Relaxed structures: P3121 AlPO4(0001) on I4/mmm Sr4P2O(101)

4 cells of AlPO4(0001) on 2 of Sr4P2O(101), with [2-1-10] along [010]; the film is strained by −1.7% and −2.0% in the plane and +0.8% along its normal. The learned potential PET-MAD placed the film on the substrate, for up to three pairs of terminations. DFT then relaxed up to 6 Å on each side of the interface, with the rest of the substrate held and the rest of the film rigid, and the same atoms of each slab alone.

The interface (24 Al, 106 O, 44 P and 40 Sr atoms), relaxed in r2SCAN+rVV10:
214
Lattice="4.796 0 0 0 16.653 0 0 0 57.6" pbc="T T F"
Sr 2.393 6.709 6.716
Sr 4.791 15.035 6.716
O 4.791 7.309 6.867
O 2.393 15.636 6.867
Sr 2.392 1.104 7.998
Sr 4.79 9.43 7.998
P 2.398 4.094 8.616
P 0 12.42 8.616
Sr 0 5.967 8.913
Sr 2.398 14.293 8.913
P 2.393 8.296 9.634
P 4.791 16.622 9.634
Sr 4.794 2.881 10.619
Sr 2.396 11.208 10.619
O 0 5.609 11.338
Sr 2.397 5.599 11.337
O 2.397 13.935 11.338
Sr 4.795 13.925 11.337
Sr 0 8.198 12.127
Sr 2.398 16.524 12.127
P 2.398 2.771 12.998
P 0 11.097 12.998
Sr 0 4.834 13.619
Sr 2.398 13.161 13.619
P 2.398 6.898 14.24
P 0 15.224 14.24
Sr 0 1.471 15.112
Sr 2.398 9.797 15.112
O 0 4.144 15.916
Sr 2.398 4.144 15.916
Sr 0 12.47 15.916
O 2.398 12.47 15.916
Sr 0 6.816 16.719
Sr 2.398 15.143 16.719
P 2.398 1.39 17.591
P 0 9.716 17.591
Sr 0 3.453 18.212
Sr 2.398 11.78 18.212
P 2.398 5.516 18.832
P 0 13.843 18.832
Sr 0 0.09 19.704
Sr 2.398 8.416 19.704
O 0 2.762 20.508
Sr 2.398 2.762 20.508
Sr 0 11.089 20.508
O 2.398 11.089 20.508
Sr 0 5.435 21.312
Sr 2.398 13.762 21.312
P 2.398 0.008 22.184
P 0 8.335 22.184
Sr 0 2.072 22.805
Sr 2.398 10.398 22.805
P 2.395 4.151 23.389
P 0.017 12.489 23.355
Sr 2.385 7.052 24.297
Sr 0.048 15.397 24.329
Sr 4.79 9.702 25.03
Sr 2.402 1.383 25.067
O 0.007 1.528 25.206
O 2.396 9.81 25.239
Sr 4.749 4.106 25.741
Sr 2.537 12.461 25.672
P 4.765 7.075 26.456
P 2.483 15.394 26.516
Sr 4.777 0.783 27.556
Sr 2.274 8.895 27.553
P 0.168 11.477 27.55
P 2.345 2.972 27.79
Sr 1.253 14.261 28.921
Sr 0.465 5.975 29.149
Al 4.103 11.445 29.529
Al 2.866 2.461 29.889
O 0.715 8.376 29.876
O 0.494 16.345 29.868
O 2.96 12.633 30.142
O 4.578 1.998 30.245
O 2.771 6.028 30.157
O 2.716 14.987 30.836
P 0.47 0.779 30.889
O 4.705 10.576 30.884
O 2.713 3.683 31.104
P 0.634 9.222 31.125
O 1.97 1.225 31.282
P 3.08 5.146 31.339
P 3.213 13.668 31.307
O 4.614 5.288 31.585
O 2.043 9.578 31.628
O 4.745 13.631 31.553
O 4.57 0.478 32.224
O 4.612 8.569 32.266
O 2.352 5.438 32.645
O 2.495 13.126 32.556
Al 2.957 0.832 32.833
Al 3.086 9.111 32.95
Al 0.828 13.278 33.045
Al 0.708 5.074 33.087
O 0.071 3.593 33.716
O 2.354 7.761 33.723
O 0.078 11.895 33.73
O 2.349 16.106 33.669
O 3.028 2.038 34.124
O 3.051 10.332 34.206
O 0.597 14.485 34.279
O 0.501 6.18 34.386
P 3.888 3.126 34.797
P 1.456 7.284 34.841
P 3.893 11.45 34.81
P 1.469 15.613 34.82
O 0.55 0.069 35.317
O 2.948 4.233 35.317
O 0.55 8.396 35.317
O 2.948 12.559 35.317
O 4.729 2.645 35.994
O 2.331 6.809 35.994
O 4.729 10.972 35.994
O 2.331 15.135 35.994
Al 0.565 1.18 36.661
Al 2.963 5.343 36.661
Al 0.565 9.506 36.661
Al 2.963 13.669 36.661
O 2.157 1.365 37.315
O 4.555 5.528 37.315
O 2.157 9.691 37.315
O 4.555 13.854 37.315
O 4.415 0.618 38.013
O 2.017 4.781 38.013
O 4.415 8.944 38.013
O 2.017 13.108 38.013
P 2.98 0.833 38.488
P 0.582 4.996 38.488
P 2.98 9.16 38.488
P 0.582 13.323 38.488
O 0.06 3.658 38.993
O 2.458 7.821 38.993
O 0.06 11.984 38.993
O 2.458 16.147 38.993
O 2.891 1.84 39.633
O 0.493 6.003 39.633
O 2.891 10.166 39.633
O 0.493 14.329 39.633
Al 3.869 3.096 40.316
Al 1.471 7.26 40.316
Al 3.869 11.423 40.316
Al 1.471 15.586 40.316
O 0.496 0.206 40.978
O 2.894 4.369 40.978
O 0.496 8.533 40.978
O 2.894 12.696 40.978
O 0.011 2.526 41.669
O 2.409 6.689 41.669
O 0.011 10.852 41.669
O 2.409 15.015 41.669
P 0.572 1.189 42.144
P 2.97 5.352 42.144
P 0.572 9.515 42.144
P 2.97 13.678 42.144
O 2.013 1.371 42.609
O 4.411 5.535 42.609
O 2.013 9.698 42.609
O 4.411 13.861 42.609
O 4.562 0.645 43.321
O 2.164 4.808 43.321
O 4.562 8.972 43.321
O 2.164 13.135 43.321
Al 2.966 0.846 43.971
Al 0.568 5.009 43.971
Al 2.966 9.172 43.971
Al 0.568 13.336 43.971
O 4.761 3.536 44.653
O 2.363 7.699 44.653
O 4.761 11.862 44.653
O 2.363 16.025 44.653
O 2.948 1.984 45.291
O 0.55 6.148 45.291
O 2.948 10.311 45.291
O 0.55 14.474 45.291
P 3.878 3.07 45.802
P 1.485 7.241 45.824
P 3.878 11.396 45.802
P 1.485 15.567 45.824
O 3.029 4.215 46.326
O 3.029 12.541 46.326
O 0.639 0.033 46.434
O 0.639 8.359 46.434
O 4.759 2.568 46.935
O 2.392 6.726 46.941
O 4.759 10.894 46.935
O 2.392 15.052 46.941
Al 2.999 5.284 47.685
Al 2.999 13.61 47.685
Al 0.547 1.195 47.78
Al 0.547 9.522 47.78
O 4.597 5.661 48.405
O 4.597 13.988 48.405
O 2.151 1.411 48.456
O 2.151 9.737 48.456
O 2.004 4.624 48.939
O 2.004 12.951 48.939
O 4.3 0.173 48.982
O 4.3 8.499 48.982
O 4.741 3.243 49.531
P 0.568 4.563 49.48
O 4.741 11.569 49.531
P 0.568 12.889 49.48
P 2.785 0.596 49.605
Al 0.385 7.015 49.585
O 2.046 7.54 49.566
P 2.785 8.922 49.605
Al 0.385 15.342 49.585
O 2.046 15.867 49.566
O 0.443 5.587 50.649
O 0.443 13.913 50.649
O 2.965 1.159 50.929
O 2.965 9.486 50.929

The strained slab of P3121 AlPO4(0001) alone (24 Al, 96 O and 24 P atoms), relaxed in r2SCAN+rVV10:
144
Lattice="4.796 0 0 0 16.653 0 0 0 34.56" pbc="T T F"
O 0.565 0.853 6.678
O 0.565 9.179 6.679
O 2.84 4.777 6.957
O 2.839 13.103 6.958
P 0.399 1.439 7.991
O 4.461 2.825 8.026
Al 2.799 3.351 8.016
P 0.399 9.766 7.992
O 4.46 11.152 8.026
Al 2.799 11.677 8.016
P 2.978 5.8 8.124
O 2.355 7.12 8.089
P 2.978 14.126 8.125
O 2.355 15.447 8.089
O 1.924 1.866 8.604
O 1.923 10.192 8.605
O 4.418 5.736 8.655
O 4.418 14.062 8.656
O 4.571 0.643 9.161
O 2.218 4.699 9.208
O 4.571 8.97 9.161
O 2.218 13.026 9.208
Al 2.962 0.852 9.822
Al 2.961 9.178 9.822
Al 0.618 5.09 9.914
Al 0.618 13.417 9.915
O 0.022 3.649 10.669
O 2.396 7.807 10.68
O 0.022 11.976 10.669
O 2.396 16.134 10.68
O 3.035 2.036 11.149
O 3.034 10.363 11.15
O 0.626 6.183 11.253
O 0.626 14.51 11.254
P 3.885 3.146 11.77
P 1.483 7.316 11.792
P 3.885 11.472 11.77
P 1.483 15.643 11.792
O 0.556 0.093 12.281
O 2.954 4.256 12.281
O 0.556 8.419 12.281
O 2.954 12.583 12.281
O 4.735 2.669 12.957
O 2.337 6.832 12.957
O 4.735 10.995 12.957
O 2.337 15.159 12.957
Al 0.571 1.203 13.624
Al 2.969 5.367 13.624
Al 0.571 9.53 13.624
Al 2.969 13.693 13.624
O 2.163 1.388 14.278
O 4.561 5.551 14.278
O 2.163 9.714 14.278
O 4.561 13.878 14.278
O 4.421 0.641 14.976
O 2.023 4.805 14.976
O 4.421 8.968 14.976
O 2.023 13.131 14.976
P 2.986 0.857 15.451
P 0.588 5.02 15.451
P 2.986 9.183 15.451
P 0.588 13.346 15.451
O 0.067 3.681 15.957
O 2.465 7.844 15.957
O 0.067 12.008 15.957
O 2.465 16.171 15.957
O 2.897 1.863 16.596
O 0.499 6.026 16.596
O 2.897 10.19 16.596
O 0.499 14.353 16.596
Al 3.875 3.12 17.279
Al 1.477 7.283 17.279
Al 3.875 11.446 17.279
Al 1.477 15.61 17.279
O 0.502 0.23 17.941
O 2.9 4.393 17.941
O 0.502 8.556 17.941
O 2.9 12.719 17.941
O 0.018 2.549 18.633
O 2.416 6.713 18.633
O 0.018 10.876 18.633
O 2.416 15.039 18.633
P 0.578 1.212 19.107
P 2.976 5.375 19.107
P 0.578 9.539 19.107
P 2.976 13.702 19.107
O 2.019 1.395 19.573
O 4.417 5.558 19.573
O 2.019 9.721 19.573
O 4.417 13.885 19.573
O 4.568 0.669 20.285
O 2.17 4.832 20.285
O 4.568 8.995 20.285
O 2.17 13.158 20.285
Al 2.973 0.87 20.935
Al 0.575 5.033 20.935
Al 2.973 9.196 20.935
Al 0.575 13.359 20.935
O 4.767 3.559 21.616
O 2.369 7.722 21.616
O 4.767 11.886 21.616
O 2.369 16.049 21.616
O 2.954 2.008 22.254
O 0.556 6.171 22.254
O 2.954 10.334 22.254
O 0.556 14.498 22.254
P 3.885 3.093 22.765
P 1.491 7.264 22.788
P 3.885 11.42 22.765
P 1.491 15.591 22.788
O 3.035 4.238 23.29
O 3.035 12.565 23.29
O 0.645 0.056 23.398
O 0.645 8.383 23.398
O 4.765 2.591 23.899
O 2.399 6.749 23.904
O 4.765 10.918 23.899
O 2.399 15.076 23.904
Al 3.005 5.307 24.648
Al 3.005 13.633 24.648
Al 0.553 1.219 24.744
Al 0.553 9.545 24.744
O 2.157 1.434 25.419
O 4.604 5.685 25.369
O 2.157 9.761 25.419
O 4.604 14.011 25.369
O 4.306 0.196 25.945
O 2.01 4.648 25.902
O 4.306 8.523 25.945
O 2.01 12.974 25.902
P 0.574 4.586 26.443
P 0.574 12.913 26.443
O 4.747 3.266 26.494
Al 0.391 7.039 26.548
O 2.052 7.564 26.529
O 4.747 11.592 26.494
Al 0.391 15.365 26.548
O 2.052 15.89 26.529
P 2.791 0.619 26.568
P 2.791 8.946 26.568
O 0.449 5.61 27.612
O 0.449 13.937 27.612
O 2.971 1.183 27.892
O 2.971 9.509 27.892

The interface (24 Al, 106 O, 44 P and 40 Sr atoms), relaxed in r2SCAN+rVV10:
214
Lattice="4.796 0 0 0 16.653 0 0 0 57.6" pbc="T T F"
Sr 2.384 1.209 6.913
Sr 4.782 9.535 6.913
Sr 0.002 5.806 7.543
Sr 2.4 14.133 7.543
P 2.399 3.919 7.6
P 0.001 12.245 7.6
P 2.385 8.236 8.359
P 4.783 16.562 8.359
Sr 4.792 2.813 9.507
Sr 2.394 11.139 9.507
O 4.795 5.59 10.032
O 2.397 13.917 10.032
Sr 2.397 5.558 10.093
Sr 4.795 13.885 10.093
Sr 4.794 8.115 10.854
Sr 2.396 16.441 10.854
P 2.398 2.771 11.776
P 0 11.097 11.776
Sr 0 4.834 12.397
Sr 2.398 13.161 12.397
P 2.398 6.898 13.017
P 0 15.224 13.017
Sr 0 1.471 13.889
Sr 2.398 9.797 13.889
O 0 4.144 14.693
Sr 2.398 4.144 14.693
Sr 0 12.47 14.693
O 2.398 12.47 14.693
Sr 0 6.816 15.497
Sr 2.398 15.143 15.497
P 2.398 1.39 16.369
P 0 9.716 16.369
Sr 0 3.453 16.989
Sr 2.398 11.78 16.989
P 2.398 5.516 17.61
P 0 13.843 17.61
Sr 0 0.09 18.482
Sr 2.398 8.416 18.482
O 0 2.762 19.286
Sr 2.398 2.762 19.286
Sr 0 11.089 19.286
O 2.398 11.089 19.286
Sr 0 5.435 20.09
Sr 2.398 13.762 20.09
P 2.398 0.008 20.962
P 0 8.335 20.962
Sr 0 2.072 21.582
Sr 2.398 10.398 21.582
P 2.398 4.135 22.203
P 0 12.462 22.203
Sr 2.398 7.035 23.075
Sr 0 15.361 23.075
O 2.407 9.491 23.811
Sr 0.019 9.73 23.848
Sr 2.376 1.32 23.897
O 4.763 1.574 23.953
Sr 4.757 3.965 24.504
Sr 2.459 12.549 24.749
P 2.435 15.368 25.253
P 4.593 6.859 25.624
Sr 2.451 9.184 26.191
Sr 0.058 0.375 26.294
P 0.198 11.159 26.686
P 2.02 2.745 26.926
Sr 2.169 5.675 27.125
Sr 0.211 13.753 28.307
O 0.27 15.986 28.272
O 1.977 8.944 28.447
Sr 4.11 7.886 28.844
Al 1.21 10.469 28.808
Al 1.199 2.875 29.007
Sr 2.663 16.409 29.017
O 2.706 14.019 29.415
O 2.585 5.971 29.491
O 0.001 1.841 29.734
O 1.864 11.789 29.853
O 4.758 9.957 29.986
O 1.952 3.722 30.308
P 2.334 13.071 30.561
P 2.557 5.087 30.746
O 4.186 16.352 30.936
O 4.76 7.72 31.047
P 0.093 1.005 31.074
O 1.621 0.877 31.342
O 3.973 4.853 31.274
P 0.373 9.148 31.269
O 1.889 9.284 31.448
O 1.183 13.706 31.364
O 3.497 12.825 31.514
O 1.724 5.645 31.894
O 4.223 1.839 32.181
O 4.451 9.826 32.442
Al 0.142 5.463 32.629
Al 4.696 13.593 32.57
Al 2.636 1.337 32.743
Al 2.781 9.679 32.886
O 1.943 2.739 33.448
O 4.342 15.075 33.432
O 4.324 6.851 33.463
O 2.027 11.101 33.484
O 2.616 0.11 33.969
O 0.165 4.329 33.994
O 0.161 12.597 33.975
O 2.535 8.468 34.095
P 1.018 3.202 34.569
P 3.429 7.333 34.59
P 1.041 11.505 34.573
P 3.463 15.633 34.558
O 0.113 2.062 35.072
O 2.511 6.226 35.072
O 0.113 10.389 35.072
O 2.511 14.552 35.072
O 1.894 3.65 35.749
O 4.292 7.813 35.749
O 1.894 11.976 35.749
O 4.292 16.139 35.749
Al 0.128 0.952 36.416
Al 2.526 5.115 36.416
Al 0.128 9.278 36.416
Al 2.526 13.442 36.416
O 1.72 0.767 37.07
O 4.118 4.93 37.07
O 1.72 9.094 37.07
O 4.118 13.257 37.07
O 3.978 1.514 37.768
O 1.58 5.677 37.768
O 3.978 9.84 37.768
O 1.58 14.003 37.768
P 2.543 1.298 38.243
P 0.145 5.462 38.243
P 2.543 9.625 38.243
P 0.145 13.788 38.243
O 2.022 2.637 38.749
O 4.42 6.801 38.749
O 2.022 10.964 38.749
O 4.42 15.127 38.749
O 2.454 0.292 39.388
O 0.056 4.455 39.388
O 2.454 8.619 39.388
O 0.056 12.782 39.388
Al 1.034 3.199 40.071
Al 3.432 7.362 40.071
Al 1.034 11.525 40.071
Al 3.432 15.688 40.071
O 0.059 1.926 40.733
O 2.457 6.089 40.733
O 0.059 10.252 40.733
O 2.457 14.415 40.733
O 1.973 3.769 41.424
O 4.37 7.932 41.424
O 1.973 12.096 41.424
O 4.37 16.259 41.424
P 0.135 0.943 41.899
P 2.533 5.106 41.899
P 0.135 9.27 41.899
P 2.533 13.433 41.899
O 1.576 0.76 42.364
O 3.974 4.924 42.364
O 1.576 9.087 42.364
O 3.974 13.25 42.364
O 4.125 1.486 43.077
O 1.727 5.65 43.077
O 4.125 9.813 43.077
O 1.727 13.976 43.077
Al 2.529 1.286 43.726
Al 0.132 5.449 43.726
Al 2.529 9.612 43.726
Al 0.132 13.775 43.726
O 1.926 2.759 44.408
O 4.324 6.922 44.408
O 1.926 11.086 44.408
O 4.324 15.249 44.408
O 2.511 0.147 45.046
O 0.113 4.311 45.046
O 2.511 8.474 45.046
O 0.113 12.637 45.046
P 1.044 3.225 45.557
P 3.446 7.381 45.58
P 1.044 11.552 45.557
P 3.446 15.707 45.58
O 0.194 2.08 46.081
O 0.194 10.407 46.081
O 2.6 6.262 46.189
O 2.6 14.588 46.189
O 1.924 3.727 46.691
O 4.353 7.896 46.696
O 1.924 12.053 46.691
O 4.353 16.222 46.696
Al 0.164 1.011 47.44
Al 0.164 9.338 47.44
Al 2.508 5.1 47.535
Al 2.508 13.426 47.535
O 1.763 0.634 48.161
O 4.112 4.884 48.211
O 1.763 8.96 48.161
O 4.112 13.211 48.211
O 3.965 1.671 48.694
O 1.465 6.122 48.737
O 3.965 9.997 48.694
O 1.465 14.449 48.737
P 2.529 1.732 49.235
P 2.529 10.059 49.235
O 1.906 3.052 49.286
O 4.007 7.081 49.321
Al 2.346 7.606 49.34
O 1.906 11.379 49.286
O 4.007 15.407 49.321
Al 2.346 15.933 49.34
P 4.746 5.699 49.36
P 4.746 14.025 49.36
O 2.404 0.708 50.404
O 2.404 9.035 50.404
O 0.13 5.136 50.684
O 0.13 13.462 50.684
